Relaxed structures: Ti3Fe8Pt

One point defect at a time was put into Ti3Fe8Pt: Ti vacancy (next to 12 Fe, 3 Pt and 1 Ti); Ti vacancy (next to 12 Fe, 1 Pt and 3 Ti); Fe vacancy (site 2 of 4). The perfect cell has 36 atoms. Its lattice was held, and the atoms relaxed.

A neutral Ti vacancy (next to 12 Fe, 3 Pt and 1 Ti) in Ti3Fe8Pt (P3m1), 36-atom cell, spin-polarized, relaxed in r2SCAN (doubtful):
{"group": "P31m", "cell": {"a": 8.353, "c": 7.833}, "sites": [["Fe", "3c", 0, 0.1624, 0.3043], ["Fe", "3c", 0, 0.33, 0.0526], ["Fe", "3c", 0, 0.3331, 0.5537], ["Fe", "3c", 0, 0.4999, 0.8037], ["Fe", "6d", 0.1633, 0.8288, 0.8034], ["Fe", "6d", 0.1682, 0.5018, 0.3019], ["Pt", "3c", 0, 0.6711, 0.1109], ["Ti", "1a", 0, 0, 0.6276], ["Ti", "2b", "1/3", "2/3", 0.0008], ["Ti", "2b", "1/3", "2/3", 0.6119], ["Ti", "3c", 0, 0.6672, 0.4783]]}

A neutral Ti vacancy (next to 12 Fe, 3 Pt and 1 Ti) in Ti3Fe8Pt (P3m1), 36-atom cell, spin-polarized, relaxed in PBEsol (doubtful):
{"group": "P31m", "cell": {"a": 8.063, "c": 7.609}, "sites": [["Fe", "3c", 0, 0.1617, 0.3041], ["Fe", "3c", 0, 0.3264, 0.0498], ["Fe", "3c", 0, 0.3311, 0.5532], ["Fe", "3c", 0, 0.501, 0.8023], ["Fe", "6d", 0.1618, 0.8274, 0.8006], ["Fe", "6d", 0.1698, 0.5017, 0.3041], ["Pt", "3c", 0, 0.666, 0.1105], ["Ti", "1a", 0, 0, 0.6362], ["Ti", "2b", "1/3", "2/3", 0.6151], ["Ti", "2b", "1/3", "2/3", 0.9975], ["Ti", "3c", 0, 0.6682, 0.4821]]}

A neutral Ti vacancy (next to 12 Fe, 1 Pt and 3 Ti) in Ti3Fe8Pt (P3m1), 36-atom cell, spin-polarized, relaxed in r2SCAN (doubtful):
{"group": "P31m", "cell": {"a": 8.353, "c": 7.833}, "sites": [["Fe", "3c", 0, 0.4961, 0.3027], ["Fe", "3c", 0, 0.6643, 0.5542], ["Fe", "3c", 0, 0.6652, 0.0531], ["Fe", "3c", 0, 0.8352, 0.8063], ["Fe", "6d", 0.1641, 0.3299, 0.3044], ["Fe", "6d", 0.1675, 0.6627, 0.8024], ["Pt", "1a", 0, 0, 0.1164], ["Pt", "2b", "1/3", "2/3", 0.1105], ["Ti", "2b", "1/3", "2/3", 0.4773], ["Ti", "3c", 0, 0.3211, 0.6092], ["Ti", "3c", 0, 0.3326, 0.0009]]}

A neutral Ti vacancy (next to 12 Fe, 1 Pt and 3 Ti) in Ti3Fe8Pt (P3m1), 36-atom cell, spin-polarized, relaxed in PBEsol:
{"group": "P31m", "cell": {"a": 8.063, "c": 7.609}, "sites": [["Fe", "3c", 0, 0.4956, 0.304], ["Fe", "3c", 0, 0.6621, 0.5556], ["Fe", "3c", 0, 0.6675, 0.0473], ["Fe", "3c", 0, 0.8383, 0.8039], ["Fe", "6d", 0.1641, 0.3313, 0.3046], ["Fe", "6d", 0.1703, 0.664, 0.8012], ["Pt", "1a", 0, 0, 0.1212], ["Pt", "2b", "1/3", "2/3", 0.116], ["Ti", "2b", "1/3", "2/3", 0.485], ["Ti", "3c", 0, 0.3122, 0.6128], ["Ti", "3c", 0, 0.334, 0.9943]]}

A neutral Fe vacancy (site 2 of 4) in Ti3Fe8Pt (P3m1), 36-atom cell, spin-polarized, relaxed in r2SCAN (doubtful):
{"group": "P31m", "cell": {"a": 8.353, "c": 7.833}, "sites": [["Fe", "1a", 0, 0, 0.5545], ["Fe", "2b", "1/3", "2/3", 0.0532], ["Fe", "2b", "1/3", "2/3", 0.5539], ["Fe", "3c", 0, 0.167, 0.8186], ["Fe", "3c", 0, 0.8345, 0.2894], ["Fe", "6d", 0.1645, 0.4965, 0.8025], ["Fe", "6d", 0.1649, 0.6697, 0.3041], ["Pt", "3c", 0, 0.3333, 0.1126], ["Ti", "3c", 0, 0.3333, 0.478], ["Ti", "3c", 0, 0.6623, 0.9989], ["Ti", "3c", 0, 0.6684, 0.6144]]}

A neutral Fe vacancy (site 2 of 4) in Ti3Fe8Pt (P3m1), 36-atom cell, spin-polarized, relaxed in PBEsol (doubtful):
{"group": "P31m", "cell": {"a": 8.063, "c": 7.609}, "sites": [["Fe", "1a", 0, 0, 0.5545], ["Fe", "2b", "1/3", "2/3", 0.0491], ["Fe", "2b", "1/3", "2/3", 0.5544], ["Fe", "3c", 0, 0.1661, 0.8088], ["Fe", "3c", 0, 0.8339, 0.2987], ["Fe", "6d", 0.1612, 0.4969, 0.8012], ["Fe", "6d", 0.1656, 0.6692, 0.3051], ["Pt", "3c", 0, 0.3333, 0.1118], ["Ti", "3c", 0, 0.3343, 0.481], ["Ti", "3c", 0, 0.6675, 0.6169], ["Ti", "3c", 0, 0.6695, 0.9977]]}
